Relaxed surfaces of Sr2Ca2Bi2O (I4/mmm)

Miller indices refer to the conventional cell with roughly a = 4.9 Å, c = 17.3 Å. A slab's termination, or an adsorbate's site, needn't be the most stable one. Unless it was free, the lattice is the bulk crystal's, which may come from another functional.

A (001) slab (4 Bi, 4 Ca, 2 O and 4 Sr atoms), relaxed in r2SCAN+rVV10:
14
Lattice="4.8169 0 0 0 4.8169 0 0 0 29.5432" pbc="T T F"
Sr 0 0 7.785
Bi 2.408 2.408 8.159
O 0 0 10.436
Ca 2.408 0 10.479
Ca 0 2.408 10.479
Bi 2.408 2.408 12.796
Sr 0 0 13.313
Sr 2.408 2.408 16.23
Bi 0 0 16.747
Ca 2.408 0 19.064
Ca 0 2.408 19.064
O 2.408 2.408 19.107
Bi 0 0 21.384
Sr 2.408 2.408 21.758

A (110) slab (8 Bi, 8 Ca, 4 O and 8 Sr atoms), relaxed in r2SCAN+rVV10:
28
Lattice="6.8121 0 0 -3.406 8.5393 0 0 0 29.0241" pbc="T T F"
Ca 1.851 0 8.072
Bi 3.35 2.383 9.323
Bi -0.056 6.156 9.323
O 0.208 0 9.505
Sr -0.059 2.787 9.505
Sr 3.347 5.752 9.505
Ca 5.077 0 10.853
Ca 1.693 0 11.271
O 3.411 0 12.815
Bi -0.031 2.304 12.826
Sr 3.391 2.796 12.793
Sr -0.015 5.743 12.793
Bi 3.375 6.235 12.826
Ca 5.113 0 14.405
Ca 1.707 0 14.619
O 0.005 0 16.209
Bi 3.375 2.304 16.198
Sr -0.015 2.796 16.231
Sr 3.391 5.743 16.231
Bi -0.031 6.235 16.198
Ca 5.099 0 17.753
Ca 1.671 0 18.172
O 3.614 0 19.519
Sr 3.347 2.787 19.519
Sr -0.059 5.752 19.519
Bi -0.056 2.383 19.701
Bi 3.35 6.156 19.701
Ca 5.257 0 20.952

A (101) slab (6 Bi, 6 Ca, 3 O and 6 Sr atoms), relaxed in r2SCAN+rVV10 with the first 7 atoms held:
21
Lattice="4.8169 0 0 -2.4084 8.8724 0 0 0 28.5474" pbc="T T F"
Ca 0 7.565 12.336
O 2.408 7.565 12.336
Sr 0 1.389 13.097
Bi 0 4.697 14.03
Ca 2.408 6.911 14.654
Bi 2.408 0.252 15.278
Sr 2.408 3.561 16.211
Ca 0.009 8.799 7.807
O -0.012 0.43 7.949
Sr -0.001 2.682 8.729
Bi 0 6.024 9.333
Ca 2.409 8.135 9.967
Bi 2.408 1.59 10.679
Sr 2.408 4.925 11.552
O 2.409 6.202 16.966
Ca 0 6.264 16.973
Sr 0.001 0.091 17.71
Bi -0.002 3.428 18.816
Ca 2.409 5.777 19.278
Bi 0.002 7.769 19.851
Sr 2.407 1.965 20.499

A (213) slab (24 Bi, 24 Ca, 12 O and 24 Sr atoms), relaxed in r2SCAN+rVV10:
84
Lattice="10.7708 0 0 -2.1542 18.2604 0 0 0 27.52" pbc="T T F"
Sr 6.803 2.604 7.822
Ca 7.172 9.749 7.979
Sr 8.783 15.351 7.995
Bi 2.3 7.625 8.438
Bi 0.989 16.559 8.354
Bi 9.809 3.173 8.819
Bi 8.786 12.265 8.827
Ca 0.973 0.693 8.921
Ca 0.096 9.758 8.939
O 6.34 0.724 9.014
O 5.517 9.694 9.22
Sr 4.245 16.565 9.513
Sr 1.935 4.631 9.613
Ca 3.431 10.286 9.715
Ca 4.271 0.988 9.813
Sr 1.111 13.394 9.884
Sr 5.297 7.369 9.956
Bi 8.617 8.17 10.514
Bi 7.514 17.088 10.491
Bi 5.306 3.99 10.637
Ca 7.668 1.349 10.736
O 1.128 10.71 10.738
O 2.097 1.292 10.779
Ca 6.477 10.745 10.949
Bi 4.324 13.245 10.882
Sr 8.628 4.958 11.484
Sr -0.025 17.114 11.741
Ca -0.01 1.903 11.763
Sr 1.164 8.058 11.765
Ca -1.039 11.053 11.808
Sr 7.522 14.016 11.821
Bi 3.221 17.974 12.554
Ca 3.196 2.277 12.659
O 8.618 2.143 12.758
Bi 4.323 8.942 12.803
Ca 2.228 11.444 12.767
Bi 1.043 4.813 12.902
O 7.576 11.451 12.889
Bi -0.001 13.941 12.977
Ca 6.469 2.617 13.612
Sr 4.273 5.648 13.727
Sr 3.242 14.829 13.749
Sr 7.575 8.819 13.793
Sr 6.451 17.898 13.771
Ca 5.379 11.85 13.908
Bi 1.078 0.525 14.543
O 4.272 3.015 14.631
Bi 0.034 9.654 14.618
Bi 7.525 5.525 14.717
Ca 9.62 3.022 14.753
O 3.23 12.324 14.762
Ca 8.652 12.19 14.861
Bi 6.472 14.753 14.966
Sr 4.326 0.45 15.699
Ca 2.116 3.413 15.711
Sr -0.087 6.409 15.755
Ca 1.087 12.563 15.757
Sr -1.052 15.613 15.779
Sr 3.22 9.508 16.036
Bi 7.524 1.222 16.638
Ca 5.371 3.722 16.571
O -1.02 13.175 16.741
O -0.051 3.757 16.782
Ca 4.18 13.118 16.784
Bi 6.542 10.476 16.882
Bi 3.231 6.297 17.006
Bi 2.18 15.64 17.029
Sr -0.034 1.072 17.636
Sr 6.551 7.098 17.564
Ca 7.577 13.479 17.707
Ca 8.417 4.181 17.805
Sr -0.858 9.835 17.907
Sr 5.449 16.162 18.007
O 6.331 4.773 18.3
O 5.508 13.743 18.506
Ca 0.981 4.709 18.581
Ca 0.104 13.774 18.599
Bi 3.062 2.202 18.693
Bi 2.039 11.293 18.7
Bi 9.548 6.842 19.082
Bi 8.704 16.168 19.166
Ca 4.676 4.718 19.541
Sr 0.91 17.377 19.525
Sr 5.045 11.863 19.698

A (112) slab (16 Bi, 16 Ca, 8 O and 16 Sr atoms), relaxed in r2SCAN+rVV10:
56
Lattice="9.1935 0 0 0 13.6241 0 0 0 28.0546" pbc="T T F"
O 0.318 0 8.204
Sr 2.552 0 8.448
Bi 2.062 3.568 8.535
Bi 2.062 10.056 8.535
Sr 2.854 6.812 8.822
Ca 8.666 1.644 9.154
Ca 8.666 11.98 9.154
Ca 8.602 4.995 9.488
Ca 8.602 8.63 9.488
Bi 5.8 0 9.882
Sr 5.167 3.362 9.919
Bi 5.96 6.812 9.877
Sr 5.167 10.262 9.919
O 7.785 3.423 10.797
O 7.785 10.201 10.797
Bi 0.87 6.812 11.73
Bi 0.896 0 11.769
Sr 1.425 3.36 11.927
Sr 1.425 10.264 11.927
Ca 7.312 1.68 12.35
Ca 7.312 11.945 12.35
Ca 7.264 5.11 12.502
Ca 7.264 8.514 12.502
Sr 4.067 0 12.92
Sr 4.085 6.812 13.014
Bi 4.553 3.407 13.217
Bi 4.553 10.217 13.217
O 6.697 0 14.016
O 6.642 6.812 14.038
Bi 8.787 3.405 14.838
Bi 8.787 10.219 14.838
Sr 0.061 0 15.041
Sr 0.079 6.812 15.134
Ca 6.075 1.702 15.553
Ca 6.075 11.922 15.553
Ca 6.027 5.133 15.705
Ca 6.027 8.492 15.705
Sr 2.721 3.452 16.128
Sr 2.721 10.172 16.128
Bi 3.276 0 16.325
Bi 3.25 6.812 16.286
O 5.554 3.389 17.257
O 5.554 10.235 17.257
Sr 8.173 3.45 18.135
Sr 8.173 10.174 18.135
Bi 7.379 0 18.178
Bi 7.54 6.812 18.173
Ca 4.737 1.818 18.567
Ca 4.737 11.807 18.567
Ca 4.674 5.168 18.901
Ca 4.674 8.456 18.901
Sr 1.292 0 19.233
Bi 2.084 3.244 19.519
Bi 2.084 10.38 19.519
Sr 1.594 6.812 19.607
O 3.828 6.812 19.851

A (211) slab (20 Bi, 20 Ca, 10 O and 20 Sr atoms), relaxed in r2SCAN+rVV10:
70
Lattice="10.7708 0 0 -4.3083 17.2139 0 0 0 26.0862" pbc="T T F"
Ca -2.478 17.139 7.816
Bi 3.365 14.731 7.94
Bi -0.017 6.33 8.036
Sr 3.431 11.049 8.499
Sr 0.2 3.066 8.594
O 0.089 0.528 8.829
Sr 3.295 6.352 8.808
Ca 1.18 16.919 8.796
Ca 8.44 8.314 8.919
O 3.089 8.767 9.133
Bi 3.431 2.357 9.155
Sr 6.359 14.064 9.237
Ca 8.792 0.011 9.642
Bi 6.556 10.865 9.552
Bi -1.185 15.039 9.918
Ca 1.033 8.638 9.975
Bi 6.406 6.382 10.33
Sr 6.41 3.111 10.563
O 6.502 0.27 10.738
Sr -1.175 11.612 10.717
Ca 1.107 0.329 10.915
O -1.147 8.949 10.939
Ca 4.368 8.824 10.974
Sr 2.22 14.576 11.164
Sr -1.082 6.03 11.308
Bi 9.66 2.674 11.605
Bi 2.096 11.286 11.746
Ca 4.325 0.392 11.886
Ca 7.515 8.959 12.044
Bi 5.426 15.33 12.202
Bi 2.148 6.762 12.365
Sr 2.225 3.398 12.558
Sr 5.378 11.867 12.74
O 2.192 0.502 12.929
Ca 7.57 0.522 12.901
Ca -0.031 9.164 13.185
O 5.347 9.184 13.157
Sr -2.147 15.032 13.347
Sr 5.314 6.287 13.528
Bi 5.391 2.923 13.721
Bi -2.194 11.569 13.884
Ca 0.025 0.726 14.042
Ca 3.214 9.293 14.2
Bi 1.135 15.613 14.34
Bi 8.651 7.011 14.481
Sr 8.622 3.655 14.778
Sr 1.011 12.324 14.923
O 8.687 0.736 15.147
Ca 3.172 0.861 15.112
Ca 6.433 9.356 15.171
O 1.038 9.415 15.348
Sr 4.406 15.287 15.369
Sr 1.13 6.574 15.524
Bi 1.134 3.303 15.756
Ca 6.507 1.048 16.111
Bi 4.416 11.86 16.168
Ca -1.252 9.674 16.444
Bi -3.325 16.034 16.534
Sr -3.127 12.835 16.849
Bi 4.109 7.328 16.932
O 4.451 0.919 16.953
Ca 9.87 1.371 17.167
Sr 4.245 3.333 17.278
O 7.45 9.157 17.257
Ca 2.051 9.981 17.29
Sr 7.339 6.619 17.492
Sr -0.2 15.851 17.587
Bi 7.557 3.355 18.05
Bi -0.134 12.168 18.146
Ca 5.71 9.76 18.27

A (111) slab (28 Bi, 28 Ca, 14 O and 28 Sr atoms), relaxed in r2SCAN+rVV10 with the first 36 atoms held:
98
Lattice="13.6241 0 0 -3.406 17.4149 0 0 0 27.0909" pbc="T T F"
Bi 0 1.59 11.49
Bi 6.812 1.59 11.49
Sr 3.406 2.082 11.588
Sr 10.218 2.082 11.588
Sr 0 4.96 12.162
Sr 6.812 4.96 12.162
Bi 3.406 5.452 12.261
Bi 10.218 5.452 12.261
O 0 7.708 12.71
O 6.812 7.708 12.71
Ca -1.703 16.416 12.71
Ca 1.703 16.416 12.71
Ca 5.109 16.416 12.71
Ca 8.515 16.416 12.71
Bi 3.406 9.964 13.16
Bi 10.218 9.964 13.16
Sr 0 10.456 13.258
Sr 6.812 10.456 13.258
Sr 3.406 13.335 13.832
Sr 10.218 13.335 13.832
Bi 0 13.827 13.931
Bi 6.812 13.827 13.931
Ca 1.703 7.375 14.381
Ca 5.109 7.375 14.381
Ca 8.515 7.375 14.381
Ca 11.921 7.375 14.381
O 3.406 16.083 14.381
O 10.218 16.083 14.381
Bi 3.406 0.923 14.83
Bi 10.218 0.923 14.83
Sr 0 1.416 14.929
Sr 6.812 1.416 14.929
Sr 3.406 4.294 15.503
Sr 10.218 4.294 15.503
Bi 0 4.786 15.601
Bi 6.812 4.786 15.601
Sr -0.032 2.586 7.987
Ca -1.546 8.637 8.04
Ca 5.222 8.692 8.035
O -0.018 0.344 8.129
Bi 3.55 2.09 8.084
Bi 10.032 2.107 8.092
Sr 6.786 2.958 8.259
Bi -0.037 6.024 8.806
Bi 6.769 6.145 8.829
Sr 3.349 5.321 8.892
Sr 10.22 5.357 8.9
Ca -1.787 17.135 9.255
Ca 8.566 17.131 9.259
O 10.468 8.531 9.491
O 3.641 8.583 9.503
Ca 1.593 17.118 9.522
Ca 5.195 17.121 9.524
Bi -0.003 10.71 9.769
Bi 6.802 10.722 9.769
Sr 3.387 11.091 9.998
Sr 10.208 11.084 9.983
Bi 3.392 14.553 10.377
Bi 10.204 14.48 10.511
Sr -0.055 13.926 10.623
Sr 6.832 13.929 10.626
Ca 1.731 8.082 10.751
Ca 8.551 8.094 10.778
O 0.033 16.629 11.013
O 6.767 16.633 11.007
Ca 5.15 8.031 11.145
Ca 11.964 8.017 11.144
Ca 1.746 15.774 15.949
Ca 8.554 15.761 15.945
O 3.361 7.161 16.081
O 10.252 7.158 16.079
Ca -1.669 15.698 16.313
Ca 5.137 15.707 16.335
Sr 3.426 9.865 16.468
Sr 10.167 9.86 16.466
Bi 6.798 9.305 16.579
Bi -0.011 9.243 16.716
Sr -0.012 12.715 17.115
Sr 6.791 12.693 17.087
Bi 3.392 13.081 17.322
Bi 10.212 13.07 17.321
Ca 1.789 6.671 17.565
Ca 11.812 6.671 17.57
O 0.247 15.242 17.596
O 7.047 15.236 17.593
Ca 5.161 6.657 17.834
Ca 8.432 6.651 17.836
Sr 3.408 1.035 18.192
Sr 10.163 1.031 18.197
Bi -0.035 0.23 18.262
Bi 6.771 0.35 18.282
Sr -0.028 3.417 18.832
Bi 3.218 4.276 19.002
Bi 10.361 4.275 19.002
O 6.794 6.029 18.962
Sr 6.784 3.787 19.107
Ca 8.632 15.1 19.055
Ca 1.854 15.154 19.052

A (312) slab (28 Bi, 28 Ca, 14 O and 28 Sr atoms), relaxed in r2SCAN+rVV10:
98
Lattice="14.9577 0 0 -5.0965 17.6666 0 0 0 25.8969" pbc="T T F"
O 9.832 16.911 7.992
Bi 7.594 2.681 8.076
Bi 4.94 11.53 8.07
Sr -3.372 15.463 8.245
Sr -0.492 6.462 8.335
Ca 4.372 2.937 8.486
Ca 1.737 11.796 8.51
Ca 9.982 7.551 8.556
Ca 7.85 16.405 8.555
Bi 1.27 3.868 8.66
Bi -1.402 12.68 8.725
Sr 4.396 17.587 8.921
Sr 6.718 8.865 8.983
O 8.159 6.854 9.313
O 5.805 15.581 9.346
Ca 0.461 0.829 9.362
Bi 3.715 0.095 9.644
Bi 1.108 8.914 9.651
Sr 10.155 3.865 9.819
Sr 7.535 12.82 9.797
Ca 6.706 5.154 9.876
Ca 4.187 14.011 9.884
Ca -2.094 9.794 9.961
Bi 9.584 10.212 10.217
Bi 12.185 1.383 10.319
Sr 3.031 6.156 10.334
Sr 0.421 15.013 10.281
O 4.683 4.024 10.598
O 2.116 12.812 10.636
Bi 12.098 6.532 10.732
Sr 6.343 1.69 11.149
Bi 9.551 15.276 11.126
Sr 3.725 10.578 11.181
Ca 2.729 2.69 11.36
Ca 0.189 11.616 11.427
Ca 8.798 7.215 11.544
Ca 6.364 16.022 11.522
Sr -0.678 3.699 11.578
Sr -3.353 12.687 11.621
Bi 3.087 16.589 11.792
Bi 5.579 7.776 11.858
O 0.779 1.594 12.226
O -1.768 10.316 12.154
Bi 8.321 4.147 12.592
Sr -0.221 8.143 12.634
Bi 5.742 12.955 12.604
Sr -2.756 16.947 12.571
Ca 13.87 0.298 12.879
Ca 5.041 4.738 12.948
Ca 2.493 13.571 12.948
Ca 11.171 9.178 13.018
Sr 10.304 1.333 13.263
Bi 1.762 5.328 13.305
Sr 7.742 10.195 13.326
Bi -0.756 14.187 13.293
O 9.304 7.881 13.67
O 6.754 16.826 13.742
Bi 4.503 1.699 14.039
Bi 1.899 10.553 14.105
Sr 10.761 5.777 14.319
Sr 8.339 14.455 14.276
Ca 1.284 2.261 14.353
Ca -1.378 11.12 14.374
Ca 7.354 6.785 14.537
Ca 4.797 15.525 14.469
Sr 3.74 7.785 14.748
Sr 1.261 16.564 14.715
Bi 10.393 11.866 14.771
Bi 12.942 2.943 15.165
O 5.399 5.452 15.299
O 2.87 14.33 15.261
Sr 7.052 3.319 15.563
Bi -2.102 8.092 15.578
Sr 4.565 12.129 15.616
Bi -4.598 16.93 15.68
Ca 7.08 17.348 15.936
Ca 3.376 4.322 16.021
Ca 0.799 13.131 16.013
Sr -0.072 5.611 16.078
Sr -2.549 14.322 16.1
Bi 8.975 0.561 16.246
Bi 6.368 9.38 16.253
Ca 9.622 8.647 16.535
O 1.924 2.621 16.584
O -0.819 11.561 16.551
Sr 3.364 0.61 16.914
Sr 0.59 9.555 16.976
Bi 8.813 5.607 17.236
Bi 6.388 14.462 17.171
Ca 0.101 1.924 17.341
Ca -2.864 10.737 17.342
Ca 5.71 6.538 17.411
Ca 3.249 15.346 17.387
Sr 10.574 3.014 17.562
Sr 8.358 11.679 17.652
Bi 2.489 6.795 17.821
Bi 0.046 15.612 17.827
O 10.112 10.231 17.905

A (101) slab (12 Bi, 12 Ca, 6 O and 12 Sr atoms), relaxed in r2SCAN+rVV10:
42
Lattice="4.8169 0 0 0 17.7448 0 0 0 29.308" pbc="T T F"
Ca 2.408 17.681 7.825
O 0 0.402 7.975
Sr 0 2.676 8.761
Sr 2.408 11.834 8.793
Bi 0 5.93 9.434
Bi 2.408 14.936 9.379
Ca 2.408 7.952 9.951
Ca 0 17.016 10.007
Bi 0 10.394 10.432
Bi 2.408 1.522 10.708
Sr 2.408 4.805 11.569
Sr 0 13.785 11.641
Ca 0 7.517 12.271
O 2.408 7.629 12.297
O 0 16.374 12.373
Ca 2.408 16.402 12.363
Sr 2.408 10.22 13.008
Sr 0 1.37 13.143
Bi 0 4.703 14.054
Bi 2.408 13.527 14.085
Ca 2.408 6.932 14.617
Ca 0 15.762 14.691
Bi 0 9.168 15.223
Bi 2.408 0.247 15.254
Sr 2.408 3.58 16.165
Sr 0 12.474 16.3
Ca 0 6.293 16.945
O 2.408 6.321 16.935
O 0 15.066 17.011
Ca 2.408 15.178 17.037
Sr 0 0.145 17.739
Sr 2.408 8.909 17.667
Bi 0 3.428 18.6
Bi 2.408 12.3 18.876
Ca 2.408 5.678 19.301
Ca 0 14.743 19.357
Bi 0 7.758 19.929
Bi 2.408 16.765 19.874
Sr 2.408 2.274 20.547
Sr 0 10.86 20.515
O 2.408 4.548 21.333
Ca 0 5.014 21.483

A (103) slab (16 Bi, 16 Ca, 8 O and 16 Sr atoms), relaxed in r2SCAN+rVV10:
56
Lattice="9.6337 0 0 -2.4084 11.1859 0 0 0 30.1662" pbc="T T F"
Ca 7.208 9.588 8.017
Sr 4.803 2.076 8.086
Sr 0.001 2.271 8.114
Bi 2.365 0.139 8.961
Bi 7.254 0.167 8.957
Ca 4.587 8.038 9.595
Ca 0.305 8.055 9.586
O 7.13 8.313 9.687
Bi 0.019 4.85 9.914
Bi 4.799 4.765 9.857
O 2.431 8.175 10.023
Ca 7.215 6.536 11.199
Sr 2.423 10.188 11.361
Sr 7.216 10.167 11.444
Sr 2.402 2.855 11.492
Sr 7.231 2.89 11.476
Ca 2.428 6.437 11.452
Bi -0.015 8.281 12.895
Bi 4.829 8.267 12.909
O 7.223 4.918 13.21
Ca -0.034 4.985 13.231
Ca 4.853 4.966 13.226
O 2.412 4.91 13.261
Bi 0 1.647 13.602
Bi 4.816 1.644 13.594
Sr 7.224 7.116 15.03
Ca 2.409 3.416 15.082
Ca 7.225 3.399 15.084
Sr 2.411 7.113 15.06
Sr 0.002 10.885 15.136
Sr 4.814 10.888 15.106
Bi 0 5.168 16.564
Bi 4.818 5.171 16.572
Ca 0.034 1.83 16.936
Ca 4.78 1.849 16.94
O 7.221 1.905 16.905
O 2.41 1.897 16.956
Bi 2.396 9.734 17.257
Bi 7.24 9.72 17.271
Ca 7.206 0.378 18.714
Sr 2.403 3.925 18.69
Sr 7.231 3.96 18.674
Sr 0.009 7.834 18.722
Sr 4.803 7.813 18.805
Ca 2.419 0.279 18.967
O 4.794 9.826 20.144
Bi -0.019 1.965 20.252
Bi 4.835 2.05 20.309
O 0.095 9.688 20.479
Ca 6.921 9.946 20.581
Ca 2.638 9.963 20.571
Bi 2.38 6.648 21.209
Bi 7.269 6.676 21.205
Sr -0.001 4.544 22.052
Sr 4.83 4.739 22.08
Ca 0.018 8.413 22.149

A (312) slab (14 Bi, 14 Ca, 7 O and 14 Sr atoms), relaxed in r2SCAN+rVV10 with the first 18 atoms held:
49
Lattice="9.1935 0 0 4.146 14.3716 0 0 0 25.493" pbc="T T F"
Ca 6.039 6.157 11.045
Ca 12.709 13.343 11.045
Sr 10.737 10.229 11.303
Bi 4.533 3.207 11.391
O 4.146 11.143 11.795
Bi 8.806 4.707 12.199
Sr 6.749 12.057 12.287
Ca 7.301 1.757 12.545
Ca 4.777 8.943 12.545
Sr 2.805 5.829 12.802
Bi 9.941 13.178 12.89
O 5.408 6.743 13.294
Bi 0.875 0.307 13.698
Sr 8.01 7.657 13.786
Ca 6.039 4.543 14.044
Ca 3.515 11.728 14.044
Sr 4.067 1.428 14.302
Bi 11.203 8.778 14.39
Bi 9.958 3.56 7.634
Sr 8.305 11.31 7.933
Ca 8.842 0.569 8.111
Ca 6.007 7.328 8.055
Bi 11.314 12.19 8.3
Sr 3.87 4.534 8.503
O 6.22 5.397 8.854
Bi 6.359 13.505 9.25
Sr 9.542 6.369 9.372
Ca 7.37 3.466 9.482
Ca 4.648 10.696 9.563
Bi 3.346 7.688 9.719
Sr 5.393 0.225 9.931
O 7.907 1.19 10.203
Bi 7.546 9.052 10.267
Sr 1.367 2.113 10.8
O 6.7 2.293 14.813
Bi 6.312 10.238 15.134
Sr 9.292 3.315 15.201
Ca 7.245 0.001 15.634
Bi 3.235 4.312 15.733
Sr 9.346 11.442 15.732
Ca 4.885 7.217 15.917
O 12.47 12.374 16.183
Sr 5.637 13.191 16.573
Bi 7.634 5.712 16.701
Ca 5.811 2.982 16.947
Ca 3.599 10.149 16.956
Sr 10.842 6.803 17.222
O 3.529 8.095 17.393
Bi 8.748 14.312 17.362

A (316) slab (32 Bi, 32 Ca, 16 O and 32 Sr atoms), relaxed in r2SCAN+rVV10 with the first 38 atoms held:
112
Lattice="13.3165 0 0 5.7247 22.1569 0 0 0 26.1861" pbc="T T F"
Bi 9.228 4.519 11.492
Bi 12.09 15.598 11.492
Sr 3.679 9.755 11.729
Sr 6.541 20.833 11.729
O 13.316 4.189 11.75
Sr 12.5 9.701 11.771
O 16.179 15.267 11.75
Sr 15.362 20.779 11.771
Bi 4.089 3.858 12.008
Bi 6.951 14.937 12.008
Ca 3.92 0.558 12.422
Ca 12.01 6.097 12.422
Ca 6.783 11.636 12.422
Ca 14.872 17.176 12.422
Bi 6.614 8.336 12.835
Bi 9.477 19.414 12.835
Sr 7.024 2.439 13.114
Sr 11.52 2.493 13.072
O 10.703 8.005 13.093
Sr 9.886 13.518 13.114
Sr 14.382 13.572 13.072
O 13.565 19.084 13.093
Bi 14.791 7.675 13.351
Bi 17.654 18.753 13.351
Ca 1.307 4.375 13.765
Ca 9.396 9.914 13.765
Ca 4.169 15.453 13.765
Ca 12.259 20.992 13.765
Bi 1.139 1.074 14.178
Bi 4.001 12.153 14.178
O 5.227 0.744 14.436
Sr 8.906 6.31 14.415
O 8.089 11.822 14.436
Sr 11.769 17.388 14.415
Sr 4.41 6.256 14.457
Sr 7.273 17.335 14.457
Bi 9.316 0.413 14.694
Bi 12.178 11.492 14.694
Bi 1.643 3.387 7.91
Sr 14.383 9.115 7.977
Bi 4.449 14.488 7.973
Sr 17.247 20.212 8.002
O 10.106 3.984 8.158
Ca 9.416 5.995 8.363
Ca 12.169 17.409 8.354
Ca 1.283 0.31 8.514
Ca 4.133 11.392 8.538
Bi 6.949 19.189 8.631
Bi 4.056 8.139 8.679
Sr 9.06 2.219 9.114
Ca 12.012 4.01 9.232
Sr 4.291 2.086 9.285
Bi 12.156 7.333 9.348
Sr 7.144 13.178 9.253
Bi 14.985 18.302 9.302
O 7.966 7.411 9.425
Sr 11.77 13.062 9.409
O 10.839 18.57 9.446
Ca 6.874 9.315 9.625
Ca 15.144 15.101 9.693
Ca 9.702 20.519 9.683
Bi 11.828 0.642 10.065
Bi 14.656 11.796 10.077
O 2.714 0.39 10.303
Sr 1.819 5.843 10.294
O 5.551 11.537 10.342
Sr 4.821 17.004 10.274
Sr 6.286 6.046 10.445
Sr 9.109 17.186 10.421
Bi 6.687 0.084 10.54
Bi 9.501 11.136 10.615
Ca 1.209 2.392 11.063
Ca 9.438 7.803 11.083
Ca 4.193 13.416 11.111
Ca 12.293 19.006 11.145
Ca 11.975 8.083 15.041
Ca 4.018 2.541 15.123
Ca 6.759 13.673 15.075
Ca 14.831 19.287 15.103
Bi 11.857 4.848 15.646
Bi 14.768 15.954 15.571
Sr 17.982 21.044 15.741
Sr 15.159 9.903 15.765
O 5.401 15.553 15.844
O 2.513 4.543 15.883
Sr 6.131 10.085 15.912
Sr 9.132 21.246 15.892
Bi 6.715 4.29 16.121
Bi 9.612 15.294 16.109
Ca 14.567 6.57 16.503
Ca 9.125 11.988 16.493
Ca 17.394 17.775 16.561
O 13.43 8.519 16.74
Sr 12.498 14.028 16.778
O 16.302 19.678 16.761
Bi 12.112 19.757 16.838
Sr 0.936 2.847 16.901
Bi 9.284 8.787 16.884
Sr 3.808 13.911 16.933
Ca 6.531 0.923 16.954
Sr 9.484 2.713 17.072
Bi 6.896 18.951 17.507
Bi 4.003 7.9 17.555
Ca 6.818 15.697 17.648
Ca 3.944 4.623 17.672
Ca 12.099 9.68 17.832
Ca 14.852 21.095 17.823
O 8.437 0.949 18.028
Sr 7.022 6.877 18.184
Bi 6.503 12.602 18.213
Sr 9.885 17.974 18.209
Bi 3.584 1.546 18.276
